Relaxed structures from a DFT study of an O vacancy in amorphous InGaZnO4 of low density (4.75 g/cm³)

They can include metastable forms and reference structures, such as a clean host or a free molecule. Learned potentials proposed many of the starting structures, and made any amorphous part.

A periodic cell (Ga24In24O95Zn24, charge +2), relaxed in HSE06:
167
Lattice="13.7735 0 0 0 13.7735 0 0 0 13.7735" pbc="T T T"
O 12.028 0.3 0.083
Ga 13.142 1.772 0.136
In 8.539 4.391 0.083
O 8.717 8.353 0.073
O 0.912 12.21 0.113
O 3.464 9.672 0.21
O 10.384 5.19 0.291
O 8.632 2.282 0.36
O 5.813 7.759 0.538
O 5.494 2.657 0.551
O 2.561 6.968 0.577
Zn 12.669 12.198 0.612
In 10.651 8.935 0.727
Ga 1.868 10.72 0.661
Zn 4.794 0.902 0.895
Ga 2.615 5.142 0.873
Zn 7.056 12.688 0.915
O 3.052 0.202 1.044
O 6.713 10.853 1.018
Ga 7.564 7.401 1.167
O 12.751 5.29 1.386
O 7.546 5.561 1.513
O 8.931 13.485 1.516
In 4.142 7.642 1.737
O 13.225 2.244 1.908
Zn 5.595 4.032 1.917
Ga 11.014 5.736 1.945
O 4.16 5.294 1.962
O 6.229 0.318 2.232
In 8.028 1.513 2.278
O 1.638 4.494 2.309
O 10.771 7.499 2.274
O 2.317 11.331 2.338
Ga 13.646 4 2.354
O 10.044 10.141 2.358
O 11.97 12.683 2.384
Zn 6.953 10.085 2.751
In 10.075 12.1 2.809
Zn 12.758 0.557 2.915
O 7.583 8.191 2.852
In 2.41 13.552 2.919
O 7.074 3.226 3.026
O 4.933 9.533 2.976
O 10.097 4.756 3.254
Zn 8.15 4.893 3.29
Ga 3.73 10.875 3.361
Zn 9.954 8.649 3.546
O 3.311 7.414 3.58
O 3.732 1.416 3.684
O 0.65 0.082 3.792
Ga 5.247 0.348 3.835
In 2.695 5.474 3.826
O 4.148 12.605 3.921
O 13.016 4.249 4.032
O 9.369 2.01 4.114
O 7.807 11.034 4.169
In 11.167 3.429 4.421
O 7.056 5.878 4.599
Ga 7.559 7.6 4.618
O 12.027 1.335 4.667
O 4.027 4.148 4.724
O 9.698 12.923 4.692
O 6.684 0.597 4.915
Zn 7.557 2.399 4.866
In 4.41 8.605 4.868
Zn 7.729 12.777 5.017
Ga 3.234 2.515 5.118
O 3.298 10.307 5.102
Ga 10.353 0.742 5.16
O 9.12 8.363 5.191
O 1.427 2.633 5.478
O 1.465 5.781 5.486
In 0.361 0.813 5.683
O 6.447 8.698 5.74
In 5.599 4.945 5.786
In 0.147 4.269 5.965
In 8.206 10.104 6.018
Zn 3.166 11.939 6.009
O 6.795 3.34 6.228
O 4.344 7.082 6.224
O 11.861 3.751 6.37
O 1.899 13.352 6.404
O 4.021 1.676 6.532
Zn 2.638 6.463 6.809
O 7.494 12.008 6.822
O 10.162 1.354 6.92
Zn 5.752 2.108 7.215
O 4.297 12.731 7.408
Ga 3.11 0.418 7.522
O 13.264 1.4 7.497
Ga 11.677 2.331 7.523
In 5.791 7.742 7.595
O 3.465 4.74 7.66
O 5.998 5.559 7.697
O 9.256 9.945 7.779
Ga 6.057 12.719 7.845
Zn 8.691 0.722 8.003
O 6.761 0.652 8.087
O 0.461 4.269 8.174
O 7.587 7.497 8.535
O 2.016 6.88 8.705
Ga 2.025 4.971 8.785
Zn 0.707 2.066 8.874
O 2.376 1.127 9.013
O 5.47 2.91 9.002
Ga 7.298 5.748 9.011
O 4.845 8.848 9.027
In 8.57 11.436 9
Ga 4.739 4.576 9.05
O 12.523 6.829 9.143
Zn 9.037 8.574 9.12
O 11.436 3.087 9.212
O 6.508 11.667 9.244
O 9.55 13.171 9.255
O 8.796 4.932 9.457
Zn 9.577 3.275 9.61
O 8.382 1.78 9.803
In 12.788 4.823 9.79
Zn 3.384 7.972 9.859
Ga 6.427 1.703 9.99
In 0.428 7.738 9.968
O 3.089 4.55 10.206
O 5.827 5.664 10.162
In 6.068 9.967 10.305
O 5.301 0.282 10.46
O 0.179 2.933 10.521
O 8.226 9.986 10.476
Zn 3.408 0.986 10.616
Ga 9.367 0.438 10.731
O 9.576 7.673 10.759
O 1.937 8.823 10.804
In 11.589 7.417 11.008
O 12.858 9.093 10.974
Zn 12.229 2.331 11.176
Zn 9.256 5.748 11.172
O 11.154 5.252 11.252
O 13.713 6.039 11.422
O 10.674 1.377 11.561
O 3.73 7.045 11.649
O 6.511 2.553 11.685
Ga 3.166 5.287 11.861
O 6.365 8.54 11.873
O 5.279 11.1 11.875
Ga 4.985 12.899 11.886
O 3.437 2.369 11.954
Zn 8.396 8.716 11.98
O 3.154 13.235 11.958
Zn 1.507 2.87 12.052
In 5.89 6.502 12.101
O 8.577 13.69 12.303
O 7.798 5.625 12.405
Ga 4.986 3.072 12.588
O 4.737 4.885 12.781
In 2.354 8.287 12.756
Ga 12.966 9.358 12.787
Zn 7.224 1.244 12.857
O 12.589 3.194 12.921
O 0.909 1.287 13.045
O 1.965 4.556 13.045
In 12.372 5.278 13.057
O 11.891 7.78 13.152
Ga 2.002 13.622 13.321
O 5.909 13.621 13.351
In 5.548 9.806 13.484
In 10.073 0.674 13.557
O 0.814 9.383 13.666
O 11.88 10.521 13.702

A periodic cell (Ga24In24O95Zn24), relaxed in r2SCAN:
167
Lattice="13.7735 0 0 0 13.7735 0 0 0 13.7735" pbc="T T T"
O 8.66 8.401 0.075
O 3.489 9.771 0.103
O 0.89 12.242 0.11
O 11.902 0.116 0.155
Ga 13.118 1.488 0.166
O 2.575 7.025 0.362
O 5.735 7.747 0.418
O 8.595 2.183 0.452
O 5.451 2.791 0.571
O 9.906 5.389 0.615
Ga 1.884 10.771 0.618
Ga 2.634 5.184 0.682
In 10.623 8.899 0.704
Zn 4.705 1.027 0.804
Zn 12.481 12.132 0.751
Ga 7.498 7.158 0.889
O 2.985 0.278 0.994
O 6.815 10.834 0.956
Zn 6.967 12.694 1.001
O 12.398 4.861 1.333
O 7.265 5.368 1.514
In 4.05 7.749 1.658
O 8.694 13.336 1.837
O 13.308 2.064 1.895
Zn 5.625 4.164 1.941
O 4.077 5.33 1.913
O 6.011 0.338 2.124
O 1.544 4.552 2.125
Ga 10.944 5.761 2.103
Ga 13.62 3.869 2.302
O 11.079 7.555 2.338
O 9.885 10.067 2.294
O 2.358 11.361 2.301
In 7.912 1.399 2.363
Zn 7.739 9.966 2.379
O 11.873 12.568 2.572
O 7.701 8.004 2.655
O 4.866 9.482 2.831
In 2.379 13.55 2.884
Zn 12.708 0.449 3.012
In 9.926 12.054 3.011
O 7.09 3.18 3.08
Zn 8.138 4.861 3.244
Ga 3.784 10.878 3.32
O 10.057 4.92 3.504
O 3.197 7.43 3.512
Zn 10.075 8.558 3.553
O 3.677 1.422 3.654
In 2.688 5.433 3.671
O 0.635 0 3.829
Ga 5.208 0.381 3.788
O 13.046 4.143 4.013
O 8.125 11.053 3.994
O 4.137 12.616 3.959
O 9.485 2.095 4.337
In 11.161 3.471 4.529
Ga 7.578 7.588 4.466
O 6.821 0.661 4.616
O 7.058 5.864 4.564
O 4.033 4.13 4.661
In 4.447 8.572 4.74
O 12.099 1.273 4.788
Zn 7.63 2.481 4.91
Zn 7.686 12.764 4.911
O 9.695 12.942 4.975
Ga 3.25 2.512 5.106
O 9.126 8.38 5.136
O 3.358 10.299 5.068
Ga 10.409 0.758 5.327
O 1.501 5.74 5.377
O 1.454 2.588 5.488
O 6.495 8.698 5.593
In 0.352 0.789 5.73
In 5.577 4.967 5.779
In 0.222 4.24 5.971
In 8.204 10.127 5.982
Zn 3.273 11.958 5.957
O 4.482 6.999 6.072
O 6.772 3.338 6.265
O 6.924 11.739 6.345
O 1.914 13.324 6.418
O 4.06 1.626 6.489
O 11.934 3.815 6.453
Zn 2.742 6.401 6.645
O 10.259 1.398 7.109
Zn 5.739 2.085 7.253
Ga 3.132 0.393 7.52
In 5.909 7.752 7.471
O 4.278 12.694 7.486
O 13.322 1.486 7.583
O 6.848 0.552 7.727
Ga 11.741 2.448 7.68
O 3.567 4.819 7.651
O 6.115 5.585 7.687
Ga 6.093 12.63 7.706
O 9.185 10.181 7.843
Zn 8.575 1.179 7.883
O 0.672 4.257 8.151
O 2.206 7.124 8.399
O 7.747 7.522 8.398
Zn 0.896 2.252 8.805
Ga 2.15 5.199 8.89
O 4.998 8.947 8.868
O 2.468 1.184 9.007
O 5.636 2.937 9.007
Ga 4.871 4.622 9.041
Ga 7.452 5.784 8.962
Zn 9.03 8.689 9.14
O 12.641 6.819 9.218
O 6.705 11.742 9.165
In 8.818 11.66 9.282
O 11.503 3.199 9.359
O 8.863 4.883 9.528
Zn 3.465 8.153 9.643
O 8.384 1.687 9.805
In 13.087 4.8 9.814
In 0.584 7.849 9.753
Ga 6.496 1.874 10.197
Zn 9.665 3.254 10.208
O 3.332 4.423 10.156
O 5.997 5.684 10.172
In 6.171 10.056 10.219
Ga 9.306 0.109 10.549
O 5.397 0.401 10.481
O 1.192 5.853 10.514
O 8.351 10.009 10.533
Zn 3.471 1.045 10.604
O 0.253 2.881 10.58
O 2.036 9.058 10.596
O 9.57 7.564 10.762
Zn 12.338 2.074 10.94
In 11.616 7.414 11.039
O 12.997 9.017 10.987
O 10.859 0.932 11.064
Zn 8.978 5.738 11.296
O 3.667 7.126 11.41
O 11.99 5.404 11.466
Ga 2.804 5.423 11.621
O 6.541 2.758 11.849
O 6.344 8.613 11.767
O 5.361 11.173 11.807
Ga 5.024 12.958 11.867
O 3.172 13.233 11.893
Zn 8.381 8.663 11.979
O 3.467 2.261 12.092
Zn 1.582 2.822 12.075
O 9.586 3.951 12.069
In 5.667 6.594 12.058
O 8.635 0.112 12.277
Ga 4.892 3.252 12.633
In 2.416 8.447 12.564
O 7.596 6.032 12.712
O 4.418 5.013 12.769
Ga 12.975 9.378 12.799
O 0.834 1.23 12.936
Zn 7.226 1.278 12.943
O 11.963 2.581 12.952
O 1.794 4.555 12.95
O 11.831 7.89 13.122
In 10.257 1.107 13.165
In 11.437 4.585 13.206
Ga 2.002 13.604 13.259
O 5.899 13.67 13.342
In 5.608 9.834 13.431
O 0.858 9.418 13.604
In 8.24 4.245 13.71
O 11.882 10.517 13.734

A periodic cell (Ga24In24O95Zn24), relaxed in HSE06:
167
Lattice="13.7735 0 0 0 13.7735 0 0 0 13.7735" pbc="T T T"
O 8.671 8.389 0.068
O 3.478 9.792 0.069
O 0.886 12.229 0.083
O 11.887 0.125 0.163
Ga 13.102 1.492 0.195
O 8.584 2.196 0.403
O 2.561 7.047 0.381
O 5.723 7.759 0.431
O 5.448 2.779 0.547
O 9.925 5.367 0.624
Ga 1.872 10.766 0.604
Ga 2.553 5.216 0.73
In 10.62 8.914 0.702
Zn 12.452 12.132 0.748
Zn 4.678 1.017 0.759
Ga 7.482 7.19 0.898
O 6.797 10.813 0.947
O 2.958 0.278 0.994
Zn 6.952 12.672 0.965
O 12.395 4.865 1.353
O 7.266 5.384 1.479
In 4.051 7.721 1.67
O 8.657 13.349 1.836
O 13.299 2.065 1.918
Zn 5.617 4.195 1.86
O 4.037 5.318 1.905
O 5.956 0.31 2.093
Ga 10.95 5.785 2.105
O 1.495 4.582 2.168
In 7.806 1.394 2.259
Ga 13.582 3.862 2.347
O 11.083 7.578 2.33
O 9.894 10.096 2.285
O 2.327 11.353 2.291
Zn 7.759 9.987 2.375
O 11.858 12.578 2.57
O 7.692 8.023 2.653
O 4.809 9.472 2.838
In 2.379 13.545 2.879
O 7.135 3.177 3.032
In 9.919 12.089 3.011
Zn 12.725 0.432 3.069
Zn 8.136 4.881 3.219
Ga 3.732 10.865 3.326
O 10.053 4.984 3.52
O 3.217 7.398 3.521
Zn 10.109 8.601 3.558
O 3.671 1.41 3.674
In 2.666 5.428 3.7
Ga 5.189 0.357 3.773
O 4.112 12.6 3.944
O 0.667 13.763 3.854
O 8.155 11.065 3.999
O 13.019 4.137 4.058
O 9.558 2.181 4.489
O 7.048 5.883 4.535
Ga 7.581 7.604 4.46
O 6.816 0.656 4.555
In 11.125 3.576 4.613
O 4 4.136 4.686
In 4.434 8.575 4.742
O 12.156 1.215 4.854
Zn 7.647 2.464 4.864
Zn 7.708 12.785 4.921
O 9.699 13.001 4.952
Ga 3.245 2.501 5.121
O 9.126 8.397 5.122
O 3.329 10.283 5.075
Ga 10.457 0.78 5.377
O 1.485 5.731 5.401
O 1.449 2.575 5.508
O 6.492 8.701 5.587
In 5.581 4.976 5.741
In 0.358 0.771 5.759
In 0.233 4.223 6.006
In 8.206 10.131 5.974
Zn 3.229 11.923 5.993
O 4.475 7.021 6.077
O 6.728 3.327 6.184
O 6.943 11.743 6.34
O 4.044 1.617 6.508
O 11.952 3.818 6.508
O 1.894 13.298 6.464
Zn 2.734 6.416 6.658
O 10.303 1.348 7.18
Zn 5.75 2.082 7.224
Ga 3.132 0.374 7.534
In 5.912 7.75 7.462
O 4.283 12.68 7.482
O 13.343 1.484 7.615
O 6.123 5.585 7.638
O 6.86 0.543 7.703
Ga 11.762 2.432 7.719
O 3.563 4.85 7.67
Ga 6.098 12.622 7.7
O 9.202 10.187 7.82
Zn 8.6 1.128 7.915
O 0.686 4.26 8.181
O 7.766 7.511 8.341
O 2.192 7.138 8.411
Zn 0.908 2.247 8.836
Ga 2.157 5.213 8.913
Ga 7.461 5.778 8.902
O 5.023 8.925 8.882
O 2.473 1.164 9.017
O 5.661 2.947 8.978
Ga 4.878 4.624 9.024
Zn 9.043 8.674 9.106
O 6.717 11.722 9.147
O 12.655 6.801 9.246
In 8.823 11.637 9.273
O 11.517 3.196 9.391
O 8.851 4.871 9.495
Zn 3.458 8.169 9.645
O 8.387 1.66 9.82
In 13.113 4.796 9.848
In 0.585 7.843 9.765
O 6.006 5.719 10.112
Ga 6.49 1.861 10.165
Zn 9.661 3.255 10.196
O 3.355 4.437 10.16
In 6.18 10.053 10.22
O 5.394 0.39 10.466
O 1.218 5.859 10.533
O 8.349 9.985 10.502
Ga 9.325 0.082 10.559
Zn 3.468 1.03 10.615
O 0.259 2.883 10.607
O 2.025 9.049 10.608
O 9.595 7.559 10.742
Zn 12.34 2.07 10.96
O 12.99 9.008 10.984
O 10.871 0.904 11.078
In 11.628 7.403 11.052
Zn 8.977 5.739 11.255
O 3.678 7.144 11.43
O 12.047 5.414 11.51
Ga 2.85 5.43 11.635
O 6.53 2.736 11.813
O 6.35 8.618 11.777
O 5.366 11.166 11.797
Ga 5.019 12.946 11.851
O 3.172 13.231 11.906
In 5.692 6.595 12.008
Zn 8.391 8.643 11.964
O 3.467 2.262 12.09
Zn 1.585 2.825 12.108
O 9.604 3.978 12.052
O 8.655 0.083 12.283
Ga 4.9 3.25 12.608
In 2.414 8.451 12.568
O 4.483 5.017 12.716
O 7.602 6.026 12.673
Ga 12.968 9.383 12.792
Zn 7.234 1.267 12.887
O 0.82 1.238 12.968
O 11.945 2.579 12.976
O 1.838 4.565 12.963
O 11.817 7.91 13.119
In 10.258 1.096 13.16
In 11.448 4.581 13.217
Ga 1.982 13.6 13.257
O 5.903 13.668 13.313
In 5.588 9.827 13.425
O 0.849 9.41 13.595
In 8.268 4.271 13.688
O 11.869 10.519 13.719

A periodic cell (Ga24In24O95Zn24), relaxed in r2SCAN:
167
Lattice="13.7735 0 0 0 13.7735 0 0 0 13.7735" pbc="T T T"
O 11.98 0.12 0.052
O 8.663 8.336 0.077
O 3.442 9.719 0.089
O 0.868 12.197 0.138
Ga 13.138 1.544 0.165
O 8.506 2.179 0.345
O 2.529 6.982 0.319
O 5.688 7.707 0.379
O 5.37 2.752 0.559
Ga 2.635 5.136 0.636
Ga 1.859 10.721 0.646
O 9.875 5.365 0.65
In 10.611 8.869 0.734
O 6.905 10.786 0.661
Zn 12.625 12.126 0.677
Zn 4.758 0.934 0.776
Ga 7.454 7.109 0.879
O 3.024 0.21 1.027
Zn 7.049 12.541 1.326
O 12.395 4.927 1.379
O 7.234 5.329 1.54
O 9.042 13.581 1.452
In 3.992 7.73 1.614
O 13.284 2.064 1.911
Zn 5.588 4.104 1.948
O 4.067 5.318 1.885
O 6.163 0.345 2.106
O 1.549 4.51 2.088
Ga 10.903 5.737 2.148
Zn 7.745 9.932 2.192
In 8.024 1.466 2.299
Ga 13.612 3.873 2.282
O 9.873 10.047 2.337
O 2.343 11.319 2.318
O 11.059 7.535 2.369
O 11.939 12.549 2.465
O 7.62 8.026 2.614
O 4.847 9.447 2.775
In 9.957 12.12 2.776
In 2.448 13.535 2.939
Zn 12.734 0.428 2.963
O 7.043 3.128 3.114
O 7.809 11.702 3.082
Zn 8.097 4.812 3.284
Ga 3.792 10.844 3.306
O 10.025 4.856 3.524
O 3.126 7.422 3.462
In 2.679 5.402 3.637
Zn 10.125 8.562 3.604
O 3.799 1.357 3.719
Ga 5.332 0.298 3.789
O 0.656 13.759 3.788
O 4.222 12.562 3.897
O 13.038 4.112 3.996
O 9.438 1.984 4.184
Ga 7.539 7.636 4.429
In 11.158 3.385 4.484
O 4.055 4.118 4.618
O 7.074 5.891 4.573
O 6.879 0.427 4.74
O 12.081 1.252 4.712
In 4.414 8.524 4.678
O 9.767 12.836 4.797
Zn 7.583 2.29 4.927
Zn 7.779 12.471 4.894
Ga 3.326 2.493 5.13
O 9.075 8.434 5.109
O 3.42 10.298 5.08
Ga 10.393 0.677 5.224
O 1.475 5.713 5.327
O 1.507 2.568 5.456
O 6.44 8.712 5.56
In 0.379 0.78 5.673
In 5.609 4.924 5.738
In 0.215 4.199 5.928
O 4.445 6.946 6.001
Zn 3.387 11.938 6.008
In 8.28 10.194 6.062
O 6.778 3.287 6.235
O 2.003 13.344 6.3
O 11.916 3.779 6.401
O 4.114 1.727 6.597
Zn 2.702 6.389 6.596
O 10.236 1.391 6.961
Zn 5.865 2.036 7.36
In 5.851 7.756 7.382
Ga 3.12 0.435 7.48
O 13.323 1.453 7.503
Ga 11.717 2.387 7.593
O 3.473 4.799 7.605
O 4.278 12.744 7.559
O 6.037 5.596 7.669
O 6.885 0.443 7.765
O 9.415 9.888 7.847
Zn 8.696 0.865 7.969
O 0.614 4.246 8.106
O 2.136 7.111 8.352
O 7.648 7.538 8.468
Ga 5.782 13.003 8.596
Zn 0.857 2.218 8.765
Ga 2.064 5.198 8.846
O 4.925 8.865 8.828
O 6.718 11.439 8.799
O 2.42 1.152 8.982
Ga 4.736 4.61 8.98
Ga 7.259 5.864 9.028
O 5.701 3.025 9.069
In 8.789 11.379 9.098
O 12.581 6.81 9.189
Zn 9.12 8.519 9.157
O 9.554 13.215 9.167
O 11.574 3.174 9.28
Zn 3.395 8.105 9.624
In 0.518 7.854 9.702
O 8.553 1.941 9.766
O 8.329 4.591 9.751
In 13.072 4.77 9.788
O 3.224 4.398 10.113
In 6.152 9.927 10.147
Ga 7.148 3.114 10.153
O 5.818 5.657 10.195
O 5.203 13.69 10.222
Zn 10.013 3.253 10.392
Zn 3.485 0.928 10.54
O 0.3 2.851 10.536
O 1.121 5.865 10.489
O 8.336 9.938 10.524
Ga 9.333 0.454 10.649
O 1.973 9.036 10.566
O 9.533 7.451 10.757
In 11.604 7.376 11.04
O 12.939 9.007 10.982
Zn 12.443 2.091 11.128
O 10.776 1.257 11.403
O 11.906 5.36 11.401
Zn 8.918 5.728 11.372
O 3.591 7.099 11.398
Ga 2.723 5.396 11.587
O 6.34 8.526 11.718
O 5.226 11.017 11.674
Ga 4.894 12.798 11.839
O 6.641 2.93 11.923
O 3.072 13.155 11.905
O 3.527 2.197 11.974
Zn 1.623 2.754 12.036
Zn 8.341 8.633 11.999
O 9.605 4.053 12.09
In 5.572 6.567 12.104
O 8.534 13.743 12.195
In 2.339 8.419 12.537
Ga 4.871 3.224 12.617
O 7.513 6.006 12.745
Zn 7.117 1.191 12.772
O 4.337 4.971 12.764
Ga 12.924 9.362 12.796
O 1.761 4.495 12.918
O 0.875 1.204 12.968
O 12.324 2.827 12.958
O 11.797 7.854 13.123
In 11.463 4.646 13.245
O 5.788 13.646 13.216
Ga 1.994 13.57 13.31
In 5.546 9.782 13.351
In 10.05 0.702 13.491
O 0.807 9.395 13.605
In 8.201 4.217 13.716
O 11.842 10.508 13.735

A periodic cell (Ga24In24O95Zn24), relaxed in HSE06:
167
Lattice="13.7735 0 0 0 13.7735 0 0 0 13.7735" pbc="T T T"
O 11.966 0.127 0.042
O 8.673 8.337 0.082
O 3.431 9.736 0.07
O 0.863 12.19 0.123
Ga 13.128 1.541 0.185
O 8.511 2.209 0.307
O 2.522 7 0.331
O 5.679 7.712 0.388
O 5.363 2.747 0.53
Ga 1.844 10.714 0.642
Ga 2.577 5.163 0.674
O 9.914 5.353 0.656
In 10.62 8.872 0.735
O 6.876 10.779 0.667
Zn 12.611 12.128 0.661
Zn 4.743 0.929 0.753
Ga 7.442 7.135 0.886
O 3.005 0.212 1.027
Zn 7.032 12.53 1.34
O 12.413 4.931 1.391
O 7.25 5.341 1.512
O 9.065 13.633 1.466
In 3.992 7.711 1.623
O 13.289 2.059 1.926
Zn 5.595 4.129 1.871
O 4.042 5.308 1.876
O 6.153 0.35 2.093
O 1.524 4.528 2.124
In 7.992 1.484 2.231
Ga 10.927 5.746 2.156
Zn 7.786 9.941 2.167
Ga 13.597 3.862 2.314
O 9.902 10.063 2.335
O 2.302 11.305 2.319
O 11.074 7.545 2.366
O 11.94 12.56 2.454
O 7.616 8.04 2.613
O 4.789 9.438 2.784
In 9.969 12.147 2.776
In 2.45 13.533 2.933
Zn 12.756 0.416 3.005
O 7.081 3.129 3.079
O 7.843 11.718 3.056
Zn 8.11 4.825 3.267
Ga 3.746 10.84 3.31
O 10.04 4.875 3.528
O 3.146 7.393 3.47
Zn 10.171 8.592 3.613
O 3.791 1.349 3.741
In 2.671 5.397 3.66
Ga 5.32 0.287 3.777
O 4.212 12.557 3.835
O 0.687 13.762 3.817
O 13.02 4.096 4.023
O 9.48 2.015 4.239
Ga 7.544 7.647 4.423
In 11.14 3.41 4.523
O 7.072 5.901 4.549
O 4.03 4.121 4.648
O 6.857 0.418 4.733
In 4.403 8.529 4.683
O 12.109 1.228 4.752
O 9.779 12.857 4.789
Zn 7.593 2.272 4.893
Zn 7.793 12.479 4.875
Ga 3.314 2.485 5.147
O 9.086 8.432 5.095
O 3.398 10.293 5.088
Ga 10.415 0.685 5.25
O 1.461 5.704 5.339
O 1.495 2.557 5.481
O 6.434 8.7 5.549
In 0.375 0.77 5.7
In 5.62 4.926 5.703
In 0.215 4.191 5.948
O 4.43 6.974 6.012
In 8.327 10.193 6.054
Zn 3.304 11.88 6.085
O 6.747 3.27 6.181
O 11.918 3.775 6.422
O 1.959 13.307 6.36
O 4.084 1.706 6.613
Zn 2.69 6.402 6.605
O 10.251 1.369 6.996
Zn 5.855 2.032 7.333
In 5.86 7.754 7.372
Ga 3.103 0.414 7.498
O 13.32 1.45 7.525
Ga 11.721 2.384 7.616
O 3.457 4.827 7.622
O 6.032 5.595 7.62
O 4.26 12.724 7.577
O 6.874 0.441 7.775
O 9.436 9.891 7.846
Zn 8.697 0.837 7.99
O 0.615 4.253 8.124
O 2.118 7.128 8.361
O 7.688 7.492 8.389
Ga 5.774 12.994 8.596
Zn 0.851 2.215 8.788
O 4.957 8.843 8.842
O 6.718 11.44 8.822
Ga 2.06 5.212 8.864
O 2.406 1.135 8.994
O 5.713 3.053 9.033
Ga 4.734 4.626 8.969
Ga 7.266 5.835 8.962
Zn 9.116 8.496 9.13
In 8.782 11.353 9.096
O 12.589 6.802 9.207
O 9.541 13.181 9.19
O 11.584 3.186 9.295
Zn 3.39 8.119 9.62
O 8.317 4.575 9.727
In 0.517 7.85 9.712
O 8.555 1.919 9.776
In 13.086 4.774 9.804
Ga 7.148 3.096 10.125
O 3.239 4.419 10.116
O 5.824 5.709 10.136
In 6.148 9.93 10.161
O 5.188 13.67 10.22
Zn 10.014 3.222 10.399
Zn 3.472 0.908 10.549
O 1.139 5.872 10.499
O 8.324 9.912 10.501
O 0.3 2.86 10.557
O 1.964 9.03 10.573
Ga 9.342 0.433 10.658
O 9.554 7.448 10.744
In 11.612 7.371 11.047
O 12.931 9.002 10.976
Zn 12.451 2.091 11.155
Zn 8.908 5.726 11.328
O 10.771 1.263 11.395
O 11.981 5.383 11.443
O 3.601 7.121 11.414
Ga 2.76 5.409 11.597
O 6.342 8.536 11.735
O 5.223 11.009 11.681
Ga 4.882 12.786 11.837
O 6.623 2.903 11.877
O 3.065 13.149 11.917
O 3.522 2.198 11.966
Zn 8.347 8.617 11.994
Zn 1.627 2.76 12.057
O 9.635 4.087 12.072
In 5.594 6.571 12.064
O 8.552 13.741 12.209
In 2.343 8.43 12.539
Ga 4.873 3.225 12.588
Zn 7.113 1.185 12.737
O 4.39 4.979 12.71
O 7.522 6.007 12.718
Ga 12.92 9.366 12.786
O 1.801 4.507 12.928
O 0.864 1.211 12.987
O 12.289 2.813 12.988
O 11.789 7.871 13.119
O 5.78 13.648 13.197
In 11.494 4.656 13.253
Ga 1.977 13.568 13.311
In 5.529 9.777 13.356
In 10.051 0.722 13.489
O 0.802 9.391 13.592
In 8.252 4.253 13.701
O 11.834 10.506 13.72
